Relaxed structures from a DFT study of gaseous Mo(CO)3; name: tricarbonylmolybdenum

They can include metastable forms and fragments. An ion may have rearranged or come apart. Learned potentials proposed many of the starting structures.

The neutral form of Mo(CO)3 (3 C, 1 Mo and 3 O atoms, singlet), relaxed in ωB97X-D3(BJ):
7
pbc="F F F"
Mo -0.954 -0.753 0.541
C -1.129 0.567 -0.827
O -1.189 1.371 -1.65
C 0.195 0.498 1.411
O 0.91 1.262 1.895
C 0.606 -1.323 -0.398
O 1.561 -1.622 -0.971

The cation of Mo(CO)3 (3 C, 1 Mo and 3 O atoms, charge +1, doublet), relaxed in ωB97X-D3(BJ):
7
pbc="F F F"
Mo -0.984 -0.464 0.814
C -1.268 0.545 -0.883
O -1.393 1.105 -1.855
C 0.555 0.665 1.39
O 1.447 1.291 1.682
C 0.412 -1.339 -0.26
O 1.231 -1.802 -0.89

The anion of Mo(CO)3 (3 C, 1 Mo and 3 O atoms, charge -1, doublet), relaxed in ωB97X-D3(BJ):
7
pbc="F F F"
Mo -1.067 -0.572 0.621
C -1.026 0.597 -0.879
O -0.973 1.314 -1.797
C 0.248 0.608 1.325
O 1.067 1.333 1.732
C 0.416 -1.399 -0.235
O 1.336 -1.881 -0.767
